Relaxed point defects in LaCu3Al2Ta2O12 (Pn-3)

Each is one defect in a periodic cell, named by the atoms that it adds and removes. Nearby atoms may have rearranged, and its site needn't be the most stable one. Unless it was free, the lattice is the bulk crystal's, which may come from another functional.

One O vacancy (Al8Cu12La4O47Ta8, net moment 5.2 μB), relaxed in r2SCAN:
79
Lattice="-7.4531 -7.4531 0 0 7.4531 7.4531 -7.4531 0 -7.4531" pbc="T T T"
Al -7.46 -0.01 -7.448
La -13.046 -5.608 -5.603
O -11.698 -3.414 -5.566
Cu -9.258 -1.8 -5.642
O -6.976 -0.34 -5.601
O -10.86 -5.609 -4.196
O -7.777 1.949 -4.185
O -9.165 -3.194 -4.108
O -9.347 -0.454 -4.03
Ta -10.914 -3.707 -3.791
Al -11.188 -0.002 -3.718
Ta -7.466 0.019 -3.702
Al -3.745 0.007 -3.703
O -5.553 0.639 -3.366
O -11.522 -1.904 -3.25
O -7.076 -1.872 -3.231
O -7.943 3.404 -1.959
O -10.688 -4.073 -1.868
O -7.932 -4.05 -1.891
Cu -13.045 -1.926 -1.885
O -10.715 0.324 -1.893
O -3.261 0.333 -1.889
Cu -9.324 1.86 -1.859
Cu -5.527 1.933 -1.929
Cu -9.31 -5.61 -1.836
La -9.294 -1.824 -1.803
Cu -5.593 -1.85 -1.82
O -7.936 0.334 -1.805
O -11.516 -1.908 -0.481
O -4.066 -1.923 -0.455
O -7.117 -1.835 -0.452
O -7.112 5.619 -0.483
O -5.545 3.231 -0.441
O -5.559 -4.208 -0.324
O -5.627 0.425 -0.284
O -13.094 0.483 -0.308
Ta -7.459 -3.743 0.006
Ta -11.201 -0.007 0.005
Al -7.439 -0.003 0.018
Ta -3.753 -0.005 0.01
Al -11.182 3.709 -0.007
Ta -7.458 3.716 -0.024
Al -3.739 3.719 -0.007
O -9.359 -3.247 0.346
O -1.821 -0.468 0.326
O -9.354 4.178 0.322
O -9.284 -0.469 0.352
O -7.804 -5.631 0.496
O -7.775 1.821 0.465
O -10.852 1.894 0.484
O -3.4 1.9 0.476
Cu -9.37 -1.815 1.841
O -6.984 -0.356 1.843
Cu -9.301 1.813 1.836
O -4.249 4.057 1.816
Cu -5.598 -1.863 1.91
O -4.198 -0.358 1.929
O -11.676 -0.343 1.921
La -5.595 1.843 1.851
Cu -1.887 1.848 1.858
O -6.952 4.058 1.875
Cu -5.597 5.59 1.858
O -6.939 -3.423 1.964
O -3.396 1.837 3.251
O -7.792 1.899 3.252
O -1.925 4.281 3.327
O -9.372 -0.46 3.399
Ta -7.46 -0.001 3.736
Al -7.385 3.723 3.74
Ta -3.787 3.73 3.735
Al -0.249 3.776 3.655
O -5.556 0.455 4.08
O -5.647 3.225 4.087
O -7.121 -1.951 4.181
O -4.124 5.643 4.224
O -7.927 0.332 5.636
Cu -5.599 1.837 5.609
O -3.254 3.383 5.615
La -1.891 5.608 5.61
